Relaxed structures from a DFT study of a Ga dangling bond (backed by three As) near the interface of HfO2 on GaAs(110)

They can include metastable forms and reference structures, such as a clean host or a free molecule. Learned potentials proposed many of the starting structures, and made any amorphous part.

A periodic cell (As96Ga96H7Hf78O156, charge -1), relaxed in HSE06:
433
Lattice="11.3358 12.0234 0 -11.3358 12.0234 0 -0.0142 0.5917 27.5038" pbc="T T T"
As -4.282 12.137 0.002
As 7.052 12.137 0.001
Ga -3.124 14.297 0.103
Ga 8.214 14.294 0.108
As -10.086 12.127 0.304
As 1.25 12.128 0.305
As -4.438 16.397 0.28
As 6.902 16.396 0.285
As 1.33 4.038 0.438
Ga -8.502 14.067 0.439
Ga 2.834 14.067 0.437
As 1.329 16.06 0.435
Ga -2.636 10.372 0.478
Ga 8.696 10.369 0.475
Ga -2.827 6.16 0.633
As 7.335 8.313 0.649
Ga -8.676 10.151 0.572
Ga 2.662 10.152 0.574
Ga -2.829 18.183 0.628
As 1.292 8.078 0.722
As -3.996 8.315 0.653
As 1.288 20.1 0.717
Ga 2.632 6.026 0.799
Ga 2.629 18.05 0.795
As -1.52 2.175 2.194
Ga -5.484 12.211 2.203
Ga 5.852 12.209 2.203
As -1.521 14.199 2.192
Ga 0.02 0.226 2.404
As -7.023 10.243 2.371
As 4.312 10.243 2.376
Ga 0.021 12.252 2.406
As -7.034 14.142 2.419
As 4.302 14.142 2.418
Ga -5.672 16.198 2.413
Ga 5.663 16.197 2.413
Ga -0.022 4.083 2.465
As 4.321 6.209 2.508
Ga -5.632 8.24 2.507
Ga 5.702 8.24 2.507
Ga -0.025 16.106 2.46
As 4.322 18.233 2.501
As -1.379 6.137 2.567
As -1.373 10.248 2.557
As -1.382 18.16 2.562
As -1.376 22.271 2.553
Ga -0.078 8.199 2.708
Ga -0.082 20.221 2.703
Ga -2.816 14.183 4.307
Ga 8.52 14.181 4.308
As 1.468 4.155 4.415
Ga -8.463 10.242 4.405
Ga 2.875 10.243 4.413
As -9.902 12.238 4.429
As -4.252 12.195 4.354
As 1.434 12.239 4.431
As 7.082 12.195 4.354
Ga 2.923 14.185 4.449
As -4.257 16.173 4.423
As 1.467 16.178 4.41
As 7.081 16.173 4.423
Ga -2.857 6.154 4.513
Ga 2.863 6.187 4.5
As -4.226 8.198 4.5
As 7.106 8.197 4.501
Ga -2.832 10.222 4.513
Ga 8.5 10.221 4.509
Ga -8.412 14.184 4.451
Ga -2.861 18.179 4.509
Ga 2.862 18.211 4.488
As 1.474 8.211 4.562
As 1.473 20.235 4.554
As -1.405 2.184 6.342
As -1.406 14.207 6.342
Ga 0.036 4.175 6.409
As -7.078 10.21 6.432
As 4.256 10.209 6.442
Ga -5.641 12.198 6.379
Ga 5.693 12.195 6.38
Ga 0.032 16.2 6.402
Ga 0.024 0.189 6.458
As -1.392 6.182 6.472
As 4.281 6.185 6.502
Ga -5.658 8.206 6.483
Ga 0.027 8.194 6.544
Ga 5.679 8.205 6.492
As -1.383 10.201 6.495
Ga 0.027 12.215 6.463
As -7.058 14.193 6.481
As 4.277 14.192 6.48
Ga -5.649 16.196 6.456
Ga 5.689 16.193 6.453
As -1.397 18.204 6.468
As 4.283 18.208 6.487
Ga 0.02 20.217 6.532
As -1.388 22.225 6.49
As 1.466 4.192 8.395
As -4.215 12.188 8.371
As 7.117 12.184 8.371
Ga -2.82 14.214 8.362
Ga 8.517 14.203 8.36
As 1.462 16.213 8.387
Ga -2.818 6.189 8.472
Ga 2.884 6.192 8.535
As -4.233 8.207 8.478
As 1.458 8.185 8.526
As 7.093 8.204 8.49
Ga -8.498 10.215 8.451
Ga -2.782 10.191 8.513
Ga 2.849 10.214 8.475
Ga 8.545 10.183 8.507
As -9.924 12.208 8.493
As 1.413 12.205 8.499
Ga -8.485 14.19 8.484
Ga 2.849 14.189 8.482
As -4.247 16.209 8.463
As 7.096 16.206 8.458
Ga -2.824 18.216 8.469
Ga 2.871 18.215 8.502
As 1.45 20.209 8.514
As -1.359 2.207 10.337
Ga -5.658 12.196 10.349
As -1.36 14.236 10.338
Ga 0.07 4.198 10.383
Ga 5.676 12.183 10.354
Ga 0.063 16.232 10.373
Ga 5.63 16.2 10.449
As -1.392 6.181 10.461
Ga -5.683 8.24 10.461
Ga 5.68 8.236 10.518
As -7.133 10.224 10.473
As -1.325 10.162 10.518
As 4.208 10.213 10.501
As -7.094 14.183 10.496
As 4.244 14.178 10.491
Ga -5.705 16.211 10.465
As -1.408 18.2 10.462
As 4.266 18.237 10.527
Ga 0.05 20.167 10.532
As -1.338 22.187 10.511
Ga 0.02 24.231 10.548
As 4.266 6.218 10.569
Ga 0.078 8.145 10.557
Ga 0.027 12.219 10.557
As -4.043 12.191 12.203
As 7.284 12.175 12.208
Ga 8.485 14.293 12.249
As 1.531 4.178 12.343
Ga -2.846 14.322 12.256
As 1.533 16.197 12.332
Ga -2.947 6.218 12.36
As 7.033 16.223 12.442
Ga -2.979 18.279 12.359
As -4.305 8.236 12.461
Ga -2.758 10.125 12.501
Ga 8.547 10.08 12.484
Ga -8.601 10.21 12.499
As -4.312 16.231 12.462
As 1.483 8.115 12.594
As 6.974 8.233 12.566
Ga 2.771 10.218 12.559
As -9.977 12.229 12.646
As 1.371 12.234 12.648
Ga -8.435 14.153 12.595
Ga 2.914 14.157 12.596
As 1.453 20.14 12.57
Ga 3.008 6.139 12.742
Ga 2.973 18.173 12.656
Ga -5.65 12.098 13.926
Ga 5.671 12.087 13.932
Ga -0.004 16.528 14.149
As -1.333 2.33 14.2
Ga -0.019 4.483 14.15
As -1.316 14.371 14.201
As -1.662 6.245 14.406
Ga -0.149 8.201 14.418
As -7.172 10.234 14.407
As -1.663 18.263 14.397
Ga -0.162 20.218 14.42
Ga -5.685 8.254 14.516
As 4.196 10.223 14.465
Ga 5.693 16.191 14.53
Ga -0.207 12.239 14.623
Ga 11.115 12.223 14.63
As -6.982 14.068 14.561
As 4.365 14.098 14.562
Ga -5.674 16.201 14.554
As -1.535 10.2 14.681
As -1.55 22.213 14.678
As 4.365 6.226 14.806
As 4.301 18.216 14.756
Ga 6.004 8.342 15.023
H -2.36 14.435 15.297
H 8.954 14.406 15.293
O 1.154 17.079 15.441
O 1.117 5.012 15.464
O -4.855 11.689 15.599
O 6.5 11.724 15.6
H -4.728 8.479 15.734
O -4.314 16.14 15.965
O 7.016 16.16 15.969
O 0.398 8.02 16.317
O 0.407 20.05 16.315
O 0.078 0.744 16.516
O 0.076 12.767 16.512
Hf -6.97 11.955 16.608
Hf 4.354 11.96 16.6
Hf -3.01 5.618 16.731
Hf -3.01 17.642 16.724
Hf 1.567 6.252 16.813
Hf 1.572 18.294 16.821
O -2.678 7.899 17.213
O -2.667 19.922 17.208
O -2.274 3.824 17.305
Hf -1.102 9.071 17.326
O -2.27 15.853 17.307
Hf -1.1 21.103 17.32
O -4.803 6.311 17.438
Hf -4.112 11.619 17.384
Hf 7.21 11.604 17.388
O -8.6 10.779 17.477
O 2.722 10.784 17.488
O -8.257 13.237 17.468
O -5.481 13.225 17.469
O 3.067 13.247 17.458
O 5.864 13.235 17.473
O -4.795 18.286 17.472
Hf -0.946 2.341 17.644
O 3.215 7.508 17.64
Hf -0.952 14.365 17.638
Hf -4.422 14.902 17.623
Hf 6.925 14.896 17.63
O 3.243 19.53 17.635
O 2.874 4.93 17.733
O -2.807 13.344 17.698
O 8.543 13.339 17.729
O 2.899 16.957 17.704
O -5.969 10.527 17.768
O 5.357 10.554 17.785
O -2.368 10.661 17.812
O 8.97 10.664 17.819
O -6.255 15.81 17.858
O 5.097 15.821 17.873
Hf 4.618 5.959 17.977
Hf 4.64 17.979 18.011
O 0.243 5.57 18.065
Hf -10.037 12.218 18.06
Hf 1.295 12.223 18.056
O 0.261 17.591 18.068
O 1.08 2.48 18.212
O 1.075 14.508 18.208
Hf -8.132 15.062 18.391
Hf 3.207 15.065 18.383
Hf -7.632 9.32 18.469
Hf 3.695 9.319 18.463
O -2.617 5.959 18.738
O 0.046 10.443 18.678
O -2.602 17.995 18.73
O 0.065 22.471 18.666
Hf -3.91 7.575 18.924
Hf -3.917 19.599 18.904
O -0.512 0.961 19.139
O -0.716 7.96 19.062
O -0.521 12.98 19.13
O -0.697 19.989 19.056
O -6.056 7.764 19.234
O 5.266 7.762 19.22
O -4.079 11.796 19.491
O 7.252 11.807 19.499
Hf -0.789 5.951 19.646
Hf -2.005 11.714 19.588
Hf 9.319 11.734 19.582
Hf -0.787 17.982 19.641
O -0.919 3.483 19.681
O -4.184 15.258 19.663
O 7.154 15.257 19.669
O -0.92 15.501 19.676
O 2.145 9.095 19.863
O -3.662 9.279 19.883
O 7.654 9.279 19.872
O 2.152 21.123 19.862
O -9.398 12.717 19.989
O 1.932 12.722 19.984
O 4.334 14.181 20.049
O 2.249 15.791 20.049
O -6.445 17.261 19.986
O 4.905 17.268 19.993
O 2.248 3.756 20.063
O -6.996 14.179 20.053
O -7.124 10.37 20.214
O 4.198 10.372 20.213
Hf 0.716 2.425 20.436
Hf 0.156 9.178 20.371
Hf 0.716 14.453 20.429
Hf 0.159 21.214 20.364
Hf -5.056 10.491 20.65
Hf 6.27 10.493 20.641
O -4.089 6.826 20.827
O -4.091 18.848 20.811
Hf -2.561 3.409 20.931
Hf -2.561 15.429 20.924
O -2.399 13.287 20.972
O 8.937 13.297 20.979
Hf -5.814 15.499 20.967
Hf 5.523 15.49 20.97
O 0.665 6.384 21.055
O -1.219 10.617 21.085
O 0.666 18.407 21.056
O -1.225 22.646 21.072
O -1.937 5.3 21.233
Hf 5.255 6.821 21.227
Hf -7.843 12.629 21.246
Hf 3.487 12.624 21.242
O -1.938 17.322 21.223
Hf 5.259 18.844 21.251
O 3.285 7.078 21.456
O 3.288 19.102 21.452
Hf 2.269 5.17 21.566
O -5.914 12.112 21.617
O 5.415 12.116 21.615
Hf 2.267 17.195 21.565
O -1.286 8.058 21.685
Hf -8.218 9.174 21.736
Hf 3.115 9.173 21.735
O -1.282 20.087 21.674
O -6.053 8.839 21.884
O 5.277 8.84 21.875
O 0.163 1.294 22.088
O 0.899 3.699 22.122
O 0.162 13.319 22.082
O 0.903 15.722 22.116
O -4.122 16.36 22.115
O 7.214 16.363 22.121
O 1.134 8.927 22.229
O 1.137 20.954 22.224
O -3.811 10.855 22.346
O 7.52 10.855 22.341
O -7.237 16.294 22.256
O 4.102 16.298 22.253
Hf -3.167 6.266 22.582
O -8.28 11.069 22.562
O 3.049 11.069 22.561
O -8.447 13.891 22.601
O 2.89 13.892 22.598
Hf -3.172 18.29 22.568
Hf -2.142 9.585 22.741
O -5.409 14.345 22.717
O 5.927 14.346 22.716
Hf -2.144 21.612 22.731
O -2.023 3 22.859
Hf -1.668 12.931 22.863
Hf 9.668 12.934 22.866
O -2.023 15.02 22.851
Hf 0.196 7.253 23.058
Hf 0.194 19.28 23.051
O -5.466 6.517 23.177
O -5.467 18.541 23.162
O -3.596 8.274 23.337
O -3.595 20.298 23.324
O 1.776 5.902 23.384
Hf -5.079 12.278 23.406
Hf 6.256 12.276 23.402
O 1.777 17.929 23.382
O -1.355 6.068 23.623
O -1.357 18.094 23.612
Hf 0.955 2.414 23.744
Hf 0.956 14.436 23.739
O -1.309 11.152 23.797
O -1.309 23.176 23.792
Hf -5.534 8.655 23.913
Hf 5.803 8.654 23.899
O -7.808 8.851 23.949
O 3.525 8.854 23.949
O -3.425 13.167 24.042
O 7.908 13.166 24.043
Hf -7.114 15.063 23.968
Hf 4.221 15.062 23.968
Hf -3.745 15.21 24.002
Hf 7.591 15.21 24.009
O -1.085 8.608 24.183
O -1.088 20.634 24.175
O -5.797 10.608 24.307
O 5.537 10.607 24.301
O -3.53 5.325 24.48
O -6.746 12.975 24.49
O 4.59 12.975 24.487
O -3.53 17.348 24.469
O -0.616 1.45 24.612
Hf -7.918 11.376 24.553
Hf 3.418 11.373 24.552
O -0.615 13.474 24.608
O -9.618 12.431 24.671
O 1.719 12.431 24.67
O 2.421 3.223 24.842
O 4.003 5.045 24.79
O 2.42 15.246 24.838
O 4.002 17.066 24.791
O 0.18 4.238 24.902
O 0.179 16.263 24.895
O -5.417 15.567 25.014
O 5.917 15.565 25.017
O 0.879 7.285 25.167
Hf -5.522 17.712 25.179
Hf 5.812 17.71 25.191
O 0.875 19.309 25.164
Hf 2.027 5.256 25.287
O 0.952 9.874 25.341
Hf 2.025 17.279 25.284
O 0.95 21.897 25.336
Hf -1.525 5.095 25.376
Hf -0.033 11.673 25.396
Hf -1.527 17.121 25.365
Hf -0.034 23.696 25.395
O 5.691 7.626 25.548
O -5.646 7.625 25.559
Hf 2.544 8.543 25.672
Hf 2.54 20.566 25.669
O -2.525 3.381 25.788
O -2.525 15.407 25.783
Hf -0.605 8.577 26.083
Hf -0.61 20.6 26.075
O -7.927 10.316 26.312
O 3.411 10.317 26.313
O 3.106 6.774 26.422
O 3.102 18.797 26.418
O -1.599 6.785 26.57
O -1.328 10.433 26.599
O -1.603 18.809 26.563
O -1.331 22.456 26.595
H -7.45 14.634 26.792
H 3.885 14.635 26.79
H 6.424 8.848 26.955
H -4.909 8.85 26.96
